Relaxed structures: Fm-3m NiSi2(110) on P4mm BaTiO3(100)

3 cells of NiSi2(110) on 4 of BaTiO3(100), with [1-10] along [010]; the film is strained by +4.6% and +0.2% in the plane and −1.2% along its normal. The learned potential PET-MAD placed the film on the substrate, for up to three pairs of terminations. DFT then relaxed up to 6 Å on each side of the interface, with the rest of the substrate held and the rest of the film rigid, and the same atoms of each slab alone.

The interface (20 Ba, 21 Ni, 60 O, 42 Si and 20 Ti atoms), relaxed in r2SCAN+rVV10:
163
Lattice="3.9762 0 0 0 16.1516 0 0 0 44.8" pbc="T T F"
O 1.981 1.968 6.719
O 1.981 6.006 6.719
O 1.981 10.044 6.719
O 1.981 14.082 6.719
Ba 0.01 0.02 6.765
Ba 0.01 4.058 6.765
Ba 0.01 8.096 6.765
Ba 0.01 12.134 6.765
O 3.968 1.98 8.63
Ti 2.004 2.074 8.612
O 1.986 3.969 8.622
O 3.968 6.018 8.63
Ti 2.004 6.112 8.612
O 1.986 8.007 8.622
O 3.968 10.056 8.63
Ti 2.004 10.15 8.612
O 1.986 12.045 8.622
O 3.968 14.093 8.63
Ti 2.004 14.188 8.612
O 1.986 16.083 8.622
Ba 0.004 0.014 10.67
O 1.986 1.972 10.659
Ba 0.004 4.052 10.67
O 1.986 6.01 10.659
Ba 0.004 8.089 10.67
O 1.986 10.048 10.659
Ba 0.004 12.127 10.67
O 1.986 14.086 10.659
O 0 1.974 12.63
Ti 1.988 2.087 12.63
O 1.988 3.953 12.63
O 0 6.012 12.63
Ti 1.988 6.125 12.63
O 1.988 7.991 12.63
O 0 10.05 12.63
Ti 1.988 10.163 12.63
O 1.988 12.029 12.63
O 0 14.088 12.63
Ti 1.988 14.201 12.63
O 1.988 16.067 12.63
Ba 0 0.013 14.618
O 1.988 1.974 14.618
Ba 0 4.051 14.618
O 1.988 6.012 14.618
Ba 0 8.088 14.618
O 1.988 10.05 14.618
Ba 0 12.126 14.618
O 1.988 14.088 14.618
O 0 1.974 16.606
Ti 1.988 2.087 16.606
O 1.988 3.953 16.606
O 0 6.012 16.606
Ti 1.988 6.125 16.606
O 1.988 7.991 16.606
O 0 10.05 16.606
Ti 1.988 10.163 16.606
O 1.988 12.029 16.606
O 0 14.088 16.606
Ti 1.988 14.201 16.606
O 1.988 16.067 16.606
Ba 0 0.013 18.594
O 1.988 1.974 18.594
Ba 0 4.051 18.594
O 1.988 6.012 18.594
Ba 0 8.088 18.594
O 1.988 10.05 18.594
Ba 0 12.126 18.594
O 1.988 14.088 18.594
O 0.042 1.954 20.569
Ti 1.923 2.067 20.566
O 1.994 3.941 20.592
O 0.042 6.039 20.566
Ti 1.927 6.156 20.569
O 2.004 8.017 20.572
O 0.04 10.042 20.607
Ti 1.924 10.131 20.575
O 1.997 12.011 20.611
O 0.035 14.083 20.602
Ti 1.938 14.215 20.576
O 2.003 16.058 20.574
O 2.033 1.88 22.537
Ba 3.93 4.033 22.506
O 2.035 6.119 22.538
Ba 3.936 12.11 22.526
O 2.021 9.986 22.616
O 2.018 14.172 22.614
Ba 3.957 16.148 22.649
Ba 3.954 8.063 22.66
O 1.987 4.014 24.317
O 1.951 12.089 24.346
O 0.076 2.028 24.451
Ti 1.845 2.144 24.475
Ti 1.844 5.892 24.486
O 0.077 6.007 24.456
Ti 1.887 10.226 24.553
Ti 1.893 13.978 24.564
O 0.067 9.977 24.656
O 0.067 14.211 24.657
O 2.068 0.104 25.051
O 2.07 7.916 25.06
Si 2.153 8.182 26.715
Si 2.148 15.989 26.708
Ni 0.153 9.556 26.867
Ni 0.146 14.605 26.851
Si 2.191 2.764 27.016
Si 2.191 5.245 27.017
Si 2.149 13.328 27.046
Si 2.155 10.824 27.055
Ni 0.202 4.004 27.184
Si 0.185 8.104 28.593
Si 0.182 16.054 28.586
Ni 2.171 1.174 28.709
Si 0.189 2.475 28.749
Si 0.191 5.533 28.75
Ni 2.174 6.833 28.712
Si 0.16 10.779 28.776
Si 0.158 13.389 28.77
Ni 2.14 12.085 28.97
Si 2.165 2.65 30.572
Ni 0.175 4.004 30.578
Si 2.165 5.359 30.573
Si 2.159 8.084 30.608
Ni 0.17 9.379 30.623
Ni 0.17 14.785 30.622
Si 2.159 16.08 30.608
Si 2.158 10.655 30.692
Si 2.158 13.511 30.694
Si 0.173 0.003 32.495
Ni 2.162 1.314 32.496
Si 0.175 2.624 32.496
Si 0.173 5.387 32.495
Ni 2.162 6.698 32.496
Si 0.175 8.008 32.496
Si 0.173 10.771 32.495
Ni 2.162 12.082 32.496
Si 0.175 13.392 32.496
Si 2.163 2.716 34.343
Si 2.163 5.299 34.345
Si 2.163 8.1 34.343
Si 2.163 10.683 34.345
Si 2.163 13.483 34.343
Si 2.163 16.067 34.345
Ni 0.174 4.008 34.362
Ni 0.174 9.392 34.362
Ni 0.174 14.776 34.362
Ni 2.166 1.317 36.117
Ni 2.166 6.701 36.117
Ni 2.166 12.085 36.117
Si 0.179 0.02 36.267
Si 0.177 2.615 36.268
Si 0.179 5.404 36.267
Si 0.177 7.999 36.268
Si 0.179 10.788 36.267
Si 0.177 13.383 36.268
Ni 0.18 4.012 38.023
Ni 0.18 9.396 38.023
Ni 0.18 14.779 38.023
Si 2.168 0.017 38.133
Si 2.169 2.62 38.134
Si 2.168 5.401 38.133
Si 2.169 8.004 38.134
Si 2.168 10.784 38.133
Si 2.169 13.388 38.134

The strained slab of Fm-3m NiSi2(110) alone (21 Ni and 42 Si atoms), relaxed in r2SCAN+rVV10:
63
Lattice="3.9762 0 0 0 16.1516 0 0 0 25.6" pbc="T T F"
Si 2.168 0.003 7.149
Si 2.169 2.62 7.15
Si 2.169 5.388 7.15
Si 2.169 10.771 7.15
Si 2.169 8.004 7.15
Si 2.169 13.387 7.15
Ni 0.181 4.004 7.258
Ni 0.181 9.387 7.258
Ni 0.181 14.771 7.258
Si 0.18 0.012 9.002
Si 0.18 2.61 9.002
Si 0.181 5.396 9.003
Si 0.181 7.994 9.002
Si 0.18 10.78 9.003
Si 0.18 13.377 9.003
Ni 2.168 1.311 9.163
Ni 2.169 6.695 9.163
Ni 2.168 12.079 9.163
Si 2.167 2.701 10.936
Ni 0.179 4.003 10.924
Si 2.167 5.304 10.936
Si 2.167 8.085 10.936
Ni 0.179 9.386 10.924
Si 2.167 10.688 10.936
Si 2.167 13.469 10.936
Ni 0.179 14.77 10.924
Si 2.167 16.072 10.936
Si 0.177 0 12.801
Ni 2.166 1.31 12.802
Si 0.179 2.621 12.802
Si 0.177 5.384 12.801
Ni 2.166 6.694 12.802
Si 0.179 8.005 12.802
Si 0.177 10.768 12.801
Ni 2.166 12.078 12.802
Si 0.179 13.388 12.802
Si 2.167 2.712 14.649
Si 2.167 8.096 14.649
Si 2.167 13.48 14.649
Ni 0.178 4.004 14.667
Si 2.167 5.295 14.651
Ni 0.178 9.388 14.667
Si 2.167 10.679 14.651
Ni 0.178 14.772 14.667
Si 2.167 16.063 14.651
Ni 2.17 1.314 16.422
Ni 2.17 6.698 16.422
Ni 2.17 12.082 16.422
Si 0.183 0.016 16.572
Si 0.181 2.612 16.573
Si 0.183 5.4 16.572
Si 0.181 7.995 16.573
Si 0.183 10.784 16.572
Si 0.181 13.379 16.573
Ni 0.184 4.008 18.328
Ni 0.184 9.392 18.328
Ni 0.184 14.776 18.328
Si 2.172 0.013 18.439
Si 2.173 2.616 18.44
Si 2.172 5.397 18.439
Si 2.173 8 18.44
Si 2.172 10.781 18.439
Si 2.173 13.384 18.44

The interface (20 Ba, 21 Ni, 60 O, 42 Si and 20 Ti atoms), relaxed in r2SCAN+rVV10:
163
Lattice="3.9762 0 0 0 16.1516 0 0 0 46.08" pbc="T T F"
O 0.096 1.929 6.868
O 2.035 3.887 6.89
O 0.096 5.967 6.868
O 2.035 7.925 6.89
O 0.096 10.005 6.868
O 2.035 11.963 6.89
O 0.096 14.043 6.868
O 2.035 16.001 6.89
Ti 1.912 2.096 7
Ti 1.912 6.134 7
Ti 1.912 10.172 7
Ti 1.912 14.21 7
Ba 3.957 0.009 8.801
Ba 3.957 4.047 8.801
Ba 3.957 8.084 8.801
Ba 3.957 12.122 8.801
O 2.011 1.966 8.88
O 2.011 6.004 8.88
O 2.011 10.042 8.88
O 2.011 14.08 8.88
O 0.048 1.962 10.868
Ti 1.919 2.101 10.885
O 2.007 3.935 10.87
O 0.048 6 10.868
Ti 1.919 6.139 10.885
O 2.007 7.973 10.87
O 0.048 10.038 10.868
Ti 1.919 10.177 10.885
O 2.007 12.011 10.87
O 0.048 14.076 10.868
Ti 1.919 14.215 10.885
O 2.007 16.049 10.87
Ba 0 0.013 12.853
O 1.988 1.974 12.853
Ba 0 4.051 12.853
O 1.988 6.012 12.853
Ba 0 8.088 12.853
O 1.988 10.05 12.853
Ba 0 12.126 12.853
O 1.988 14.088 12.853
O 0 1.974 14.841
Ti 1.988 2.087 14.841
O 1.988 3.953 14.841
O 0 6.012 14.841
Ti 1.988 6.125 14.841
O 1.988 7.991 14.841
O 0 10.05 14.841
Ti 1.988 10.163 14.841
O 1.988 12.029 14.841
O 0 14.088 14.841
Ti 1.988 14.201 14.841
O 1.988 16.067 14.841
Ba 0 0.013 16.83
O 1.988 1.974 16.83
Ba 0 4.051 16.83
O 1.988 6.012 16.83
Ba 0 8.088 16.83
O 1.988 10.05 16.83
Ba 0 12.126 16.83
O 1.988 14.088 16.83
O 0 1.974 18.818
Ti 1.988 2.087 18.818
O 1.988 3.953 18.818
O 0 6.012 18.818
Ti 1.988 6.125 18.818
O 1.988 7.991 18.818
O 0 10.05 18.818
Ti 1.988 10.163 18.818
O 1.988 12.029 18.818
O 0 14.088 18.818
Ti 1.988 14.201 18.818
O 1.988 16.067 18.818
Ba 0.003 0.016 20.796
O 1.986 1.975 20.783
Ba 0.003 4.041 20.797
O 1.987 6.007 20.784
Ba 0.002 8.081 20.784
O 1.986 10.047 20.768
Ba 0.003 12.127 20.784
O 1.987 14.093 20.784
O 3.968 1.984 22.831
O 1.986 3.973 22.836
O 3.97 6.02 22.818
Ti 2 6.109 22.844
O 1.986 8.007 22.804
Ti 2.004 10.149 22.823
O 3.968 10.062 22.788
O 1.986 12.051 22.802
O 3.97 14.1 22.815
Ti 2.002 14.185 22.843
O 1.986 16.084 22.832
Ti 2.005 2.071 22.867
O 1.983 1.971 24.744
Ba 0.007 4.072 24.745
O 1.985 6.029 24.736
Ba 0.006 8.107 24.699
O 1.983 10.048 24.693
Ba 0.008 12.113 24.698
O 1.985 14.071 24.733
Ba 0.007 16.145 24.742
Si 1.995 0.627 27.939
Si 1.995 3.35 27.937
Si 1.994 5.983 27.86
Si 1.994 8.716 27.944
Si 1.994 11.411 27.942
Si 1.994 14.146 27.861
Ni 0.006 1.989 28.056
Ni 0.006 7.343 28.067
Ni 0.006 12.785 28.068
Si 0.006 0.593 29.799
Si 0.006 3.384 29.799
Si 0.006 5.967 29.806
Si 0.006 8.757 29.8
Si 0.006 11.37 29.8
Si 0.006 14.161 29.807
Ni 1.994 4.672 29.945
Ni 1.994 10.063 29.939
Ni 1.995 15.457 29.946
Si 1.994 0.686 31.731
Ni 0.006 1.988 31.723
Si 1.994 3.291 31.73
Si 1.994 6.065 31.721
Ni 0.006 7.372 31.729
Si 1.994 8.676 31.726
Si 1.994 11.452 31.725
Ni 0.006 12.756 31.729
Si 1.994 14.063 31.721
Si 0.007 0.607 33.601
Si 0.005 3.37 33.6
Ni 1.994 4.68 33.6
Si 0.007 5.991 33.601
Si 0.005 8.754 33.6
Ni 1.994 10.064 33.6
Si 0.007 11.375 33.601
Si 0.005 14.137 33.6
Ni 1.994 15.448 33.6
Si 1.995 0.698 35.447
Si 1.995 3.282 35.449
Si 1.995 6.082 35.447
Si 1.995 8.666 35.449
Si 1.995 11.466 35.447
Si 1.995 14.05 35.449
Ni 0.006 1.99 35.466
Ni 0.006 7.374 35.466
Ni 0.006 12.758 35.466
Ni 1.998 4.684 37.221
Ni 1.998 10.068 37.221
Ni 1.998 15.452 37.221
Si 0.009 0.598 37.372
Si 0.011 3.386 37.371
Si 0.009 5.982 37.372
Si 0.011 8.77 37.371
Si 0.009 11.366 37.372
Si 0.011 14.154 37.371
Ni 0.012 1.994 39.127
Ni 0.012 7.378 39.127
Ni 0.012 12.762 39.127
Si 2.001 0.603 39.239
Si 2 3.383 39.238
Si 2.001 5.987 39.239
Si 2 8.767 39.238
Si 2.001 11.37 39.239
Si 2 14.151 39.238
